Relaxed structures from a DFT study of Al(acac) adsorbed on Ru(10-11)

They can include metastable forms and reference structures, such as a clean host or a free molecule. Learned potentials proposed many of the starting structures, and made any amorphous part.

A slab (AlC5H7O2Ru56), relaxed in rev-vdW-DF2 with the first 28 atoms held:
71
Lattice="9.7555 0 0 -4.8777 9.4871 0 0 0 25" pbc="T T F"
Ru 3.493 0 6
Ru 8.371 1.355 6
Ru 3.493 2.711 6
Ru -1.385 4.066 6
Ru 3.493 5.421 6
Ru -1.385 6.777 6
Ru 3.493 8.132 6
Ru 0.866 0 6.343
Ru 5.743 1.355 6.343
Ru 0.866 2.711 6.343
Ru 5.744 4.066 6.343
Ru 0.866 5.421 6.343
Ru 5.744 6.777 6.343
Ru 0.866 8.132 6.343
Ru 7.241 0 8.058
Ru 2.363 1.355 8.058
Ru 7.241 2.711 8.058
Ru 2.363 4.066 8.058
Ru -2.515 5.421 8.058
Ru 2.363 6.777 8.058
Ru -2.515 8.132 8.058
Ru 4.614 0 8.401
Ru -0.264 1.355 8.401
Ru 4.614 2.711 8.401
Ru -0.264 4.066 8.401
Ru 4.614 5.421 8.401
Ru -0.264 6.777 8.401
Ru 4.614 8.132 8.401
Ru 6.083 6.791 10.09
Ru -3.671 9.485 10.089
Ru 6.1 1.356 10.172
Ru 1.217 2.709 10.154
Ru 6.095 4.081 10.153
Ru 1.222 5.434 10.172
Ru 1.227 8.139 10.205
Ru 8.359 0.02 10.465
Ru 3.469 1.348 10.498
Ru 8.338 2.718 10.486
Ru 3.463 4.068 10.485
Ru -1.41 5.44 10.496
Ru 3.483 6.766 10.463
Ru -1.397 8.137 10.524
Ru 0.176 1.334 12.125
Ru 5.023 2.736 12.136
Ru 0.149 4.049 12.134
Ru 5.047 5.449 12.126
Ru 5.038 8.136 12.101
Ru 5.001 0.049 12.185
Ru 0.12 6.738 12.184
Ru 7.273 1.393 12.436
Ru 2.351 2.731 12.422
Ru 7.231 4.058 12.42
Ru 2.395 5.397 12.437
Ru 2.47 8.134 12.476
Ru 2.357 0.019 12.58
Ru -2.522 6.77 12.576
Al 0.936 8.137 14.342
O 4.648 0.023 14.41
O -0.235 6.768 14.409
C -1.635 6.825 14.504
C -2.28 8.143 14.541
C -1.63 9.456 14.507
H -3.253 8.144 15.037
H 3.103 2.029 15.111
H -1.788 4.766 15.112
C 2.734 1.043 15.438
C -2.151 5.755 15.439
H 1.636 1.065 15.461
H 6.506 5.738 15.464
H 3.111 0.863 16.463
H -1.771 5.935 16.462

A slab (AlC5H7O2Ru56), relaxed in rev-vdW-DF2 with the first 28 atoms held:
71
Lattice="9.7555 0 0 -4.8777 9.4871 0 0 0 25" pbc="T T F"
Ru 3.493 0 6
Ru 8.371 1.355 6
Ru 3.493 2.711 6
Ru -1.385 4.066 6
Ru 3.493 5.421 6
Ru -1.385 6.777 6
Ru 3.493 8.132 6
Ru 0.866 0 6.343
Ru 5.743 1.355 6.343
Ru 0.866 2.711 6.343
Ru 5.744 4.066 6.343
Ru 0.866 5.421 6.343
Ru 5.744 6.777 6.343
Ru 0.866 8.132 6.343
Ru 7.241 0 8.058
Ru 2.363 1.355 8.058
Ru 7.241 2.711 8.058
Ru 2.363 4.066 8.058
Ru -2.515 5.421 8.058
Ru 2.363 6.777 8.058
Ru -2.515 8.132 8.058
Ru 4.614 0 8.401
Ru -0.264 1.355 8.401
Ru 4.614 2.711 8.401
Ru -0.264 4.066 8.401
Ru 4.614 5.421 8.401
Ru -0.264 6.777 8.401
Ru 4.614 8.132 8.401
Ru 1.236 0.009 10.125
Ru 6.094 1.354 10.148
Ru 6.114 4.06 10.126
Ru 1.215 2.721 10.151
Ru 1.227 5.432 10.162
Ru 6.104 6.789 10.153
Ru 1.235 8.132 10.178
Ru 8.354 0.025 10.459
Ru 3.47 1.372 10.478
Ru 8.348 2.714 10.493
Ru 3.468 4.087 10.499
Ru -1.39 5.429 10.485
Ru 3.467 6.783 10.501
Ru -1.379 8.129 10.488
Ru 4.985 0.021 12.14
Ru 0.132 1.355 12.135
Ru 5.011 2.714 12.141
Ru 0.131 4.053 12.147
Ru 5.042 5.406 12.139
Ru 5.004 8.153 12.124
Ru 0.124 6.788 12.167
Ru 2.34 0.017 12.415
Ru 7.217 1.372 12.42
Ru 2.339 2.688 12.424
Ru 7.238 4.05 12.419
Ru -2.526 6.793 12.424
Ru 2.367 5.365 12.49
Ru 2.343 8.178 12.641
Al 4.28 6.612 14.105
H -0.177 6.312 14.349
C 1.771 7.308 14.549
O 2.554 6.145 14.616
C 2.387 8.579 14.925
C 0.352 7.058 14.995
H -0.238 7.982 15.025
H 1.697 9.405 15.112
H 0.014 0.98 15.328
O 4.572 7.776 15.48
C 3.687 8.738 15.464
C 9.017 0.557 16.02
H 0.369 6.596 16
H 8.197 1.277 16.128
H 9.52 0.396 16.984

A slab (AlC5H7O2Ru56), relaxed in rev-vdW-DF2 with the first 28 atoms held:
71
Lattice="9.7555 0 0 -4.8777 9.4871 0 0 0 25" pbc="T T F"
Ru 3.493 0 6
Ru 8.371 1.355 6
Ru 3.493 2.711 6
Ru -1.385 4.066 6
Ru 3.493 5.421 6
Ru -1.385 6.777 6
Ru 3.493 8.132 6
Ru 0.866 0 6.343
Ru 5.743 1.355 6.343
Ru 0.866 2.711 6.343
Ru 5.744 4.066 6.343
Ru 0.866 5.421 6.343
Ru 5.744 6.777 6.343
Ru 0.866 8.132 6.343
Ru 7.241 0 8.058
Ru 2.363 1.355 8.058
Ru 7.241 2.711 8.058
Ru 2.363 4.066 8.058
Ru -2.515 5.421 8.058
Ru 2.363 6.777 8.058
Ru -2.515 8.132 8.058
Ru 4.614 0 8.401
Ru -0.264 1.355 8.401
Ru 4.614 2.711 8.401
Ru -0.264 4.066 8.401
Ru 4.614 5.421 8.401
Ru -0.264 6.777 8.401
Ru 4.614 8.132 8.401
Ru 1.235 0 10.134
Ru 6.095 1.372 10.133
Ru 1.231 5.437 10.133
Ru 1.23 2.717 10.158
Ru 6.111 4.07 10.156
Ru 6.095 6.782 10.152
Ru 1.221 8.142 10.151
Ru 8.35 0.016 10.488
Ru 3.482 1.361 10.485
Ru 8.351 2.714 10.503
Ru 3.48 4.068 10.485
Ru -1.405 5.419 10.499
Ru 3.476 6.788 10.482
Ru -1.402 8.131 10.491
Ru 5.012 0.008 12.148
Ru 5.022 2.715 12.146
Ru 0.165 4.072 12.149
Ru 4.992 5.431 12.142
Ru 0.139 6.785 12.147
Ru 5.004 8.135 12.141
Ru 0.148 1.348 12.153
Ru 2.346 0.003 12.425
Ru 2.372 2.714 12.439
Ru 2.344 5.437 12.426
Ru -2.539 6.806 12.425
Ru 2.342 8.132 12.433
Ru 7.205 1.315 12.475
Ru 7.215 4.117 12.486
Al -0.916 2.621 14.069
O 7.694 3.97 14.738
H -2.131 6.708 14.891
H 6.156 5.922 15.5
O -0.166 2.386 15.721
C -1.798 4.791 15.718
C -2.534 6.079 15.724
C -0.082 3.283 16.657
C -0.83 4.467 16.678
H -2.406 6.636 16.659
H 1.913 2.921 17.29
H -0.663 5.169 17.493
C 0.907 2.974 17.736
H 0.694 1.98 18.154
H 0.902 3.723 18.537

A slab (AlC5H7O2Ru56), relaxed in rev-vdW-DF2 with the first 28 atoms held:
71
Lattice="9.7555 0 0 -4.8777 9.4871 0 0 0 25" pbc="T T F"
Ru 3.493 0 6
Ru 8.371 1.355 6
Ru 3.493 2.711 6
Ru -1.385 4.066 6
Ru 3.493 5.421 6
Ru -1.385 6.777 6
Ru 3.493 8.132 6
Ru 0.866 0 6.343
Ru 5.743 1.355 6.343
Ru 0.866 2.711 6.343
Ru 5.744 4.066 6.343
Ru 0.866 5.421 6.343
Ru 5.744 6.777 6.343
Ru 0.866 8.132 6.343
Ru 7.241 0 8.058
Ru 2.363 1.355 8.058
Ru 7.241 2.711 8.058
Ru 2.363 4.066 8.058
Ru -2.515 5.421 8.058
Ru 2.363 6.777 8.058
Ru -2.515 8.132 8.058
Ru 4.614 0 8.401
Ru -0.264 1.355 8.401
Ru 4.614 2.711 8.401
Ru -0.264 4.066 8.401
Ru 4.614 5.421 8.401
Ru -0.264 6.777 8.401
Ru 4.614 8.132 8.401
Ru 6.117 1.372 10.128
Ru 6.096 4.075 10.146
Ru 1.232 5.421 10.128
Ru 1.239 0.004 10.161
Ru 1.219 2.71 10.15
Ru 6.092 6.789 10.161
Ru 1.225 8.14 10.158
Ru 8.373 0.005 10.485
Ru 3.477 1.37 10.47
Ru 8.347 2.722 10.486
Ru 3.47 4.067 10.488
Ru -1.412 5.436 10.495
Ru 3.48 6.784 10.482
Ru -1.419 8.133 10.502
Ru 5.031 0.024 12.111
Ru 0.13 1.375 12.143
Ru 5.009 2.715 12.137
Ru 0.134 4.071 12.141
Ru 4.988 5.409 12.139
Ru 0.147 6.772 12.128
Ru 4.977 8.138 12.141
Ru 7.237 1.383 12.426
Ru 2.34 2.732 12.427
Ru 7.217 4.053 12.418
Ru 2.345 5.41 12.421
Ru 2.363 8.133 12.449
Ru -2.536 6.735 12.533
Ru 2.334 0.013 12.6
Al -0.552 8.174 14.117
C -3.231 7.354 14.645
C -3.144 8.838 14.607
O -1.88 9.378 14.664
H 5.509 6.959 14.755
H 4.56 9.273 15.124
H 0.775 1.197 15.181
C -2.2 6.527 15.173
H -1.707 4.446 15.321
C 0.697 0.12 15.385
H 6.281 4.785 15.367
O -0.976 6.974 15.413
C -2.483 5.144 15.673
H -4.019 9.436 16.466
H -2.427 5.161 16.776

A slab (AlC5H7O2Ru56), relaxed in rev-vdW-DF2 with the first 28 atoms held:
71
Lattice="9.7555 0 0 -4.8777 9.4871 0 0 0 25" pbc="T T F"
Ru 3.493 0 6
Ru 8.371 1.355 6
Ru 3.493 2.711 6
Ru -1.385 4.066 6
Ru 3.493 5.421 6
Ru -1.385 6.777 6
Ru 3.493 8.132 6
Ru 0.866 0 6.343
Ru 5.743 1.355 6.343
Ru 0.866 2.711 6.343
Ru 5.744 4.066 6.343
Ru 0.866 5.421 6.343
Ru 5.744 6.777 6.343
Ru 0.866 8.132 6.343
Ru 7.241 0 8.058
Ru 2.363 1.355 8.058
Ru 7.241 2.711 8.058
Ru 2.363 4.066 8.058
Ru -2.515 5.421 8.058
Ru 2.363 6.777 8.058
Ru -2.515 8.132 8.058
Ru 4.614 0 8.401
Ru -0.264 1.355 8.401
Ru 4.614 2.711 8.401
Ru -0.264 4.066 8.401
Ru 4.614 5.421 8.401
Ru -0.264 6.777 8.401
Ru 4.614 8.132 8.401
Ru 1.202 -0.001 10.102
Ru 1.214 2.709 10.145
Ru 6.088 4.08 10.149
Ru 1.227 5.42 10.15
Ru 6.087 6.793 10.117
Ru 6.099 1.364 10.151
Ru 1.228 8.137 10.171
Ru 8.343 0.013 10.463
Ru 3.492 1.331 10.513
Ru 8.339 2.721 10.477
Ru 3.466 4.063 10.501
Ru -1.391 5.449 10.495
Ru 3.465 6.772 10.467
Ru -1.373 8.138 10.535
Ru 0.123 1.347 12.128
Ru 0.112 4.031 12.128
Ru 4.994 5.442 12.138
Ru 5.003 8.139 12.131
Ru 5.039 0.034 12.219
Ru 5 2.743 12.152
Ru 0.15 6.721 12.22
Ru 7.25 1.427 12.423
Ru 2.33 2.699 12.422
Ru 7.204 4.088 12.414
Ru -2.58 6.749 12.434
Ru 2.29 0.049 12.473
Ru 2.368 5.374 12.457
Ru 2.418 8.181 12.464
Al -1.206 8.232 14.081
C 1.1 6.686 14.301
H 1.984 5.996 14.437
C 1.53 8.14 14.372
O 0.422 9.044 14.361
C -0.02 6.183 15.059
H 0.746 4.163 15.203
H -1.038 4.321 15.323
H 7.698 0.049 15.398
O -1.008 6.962 15.4
H 3.378 7.845 15.467
C 2.49 8.492 15.491
C -0.074 4.786 15.582
H 1.985 8.369 16.469
H -0.026 4.841 16.683
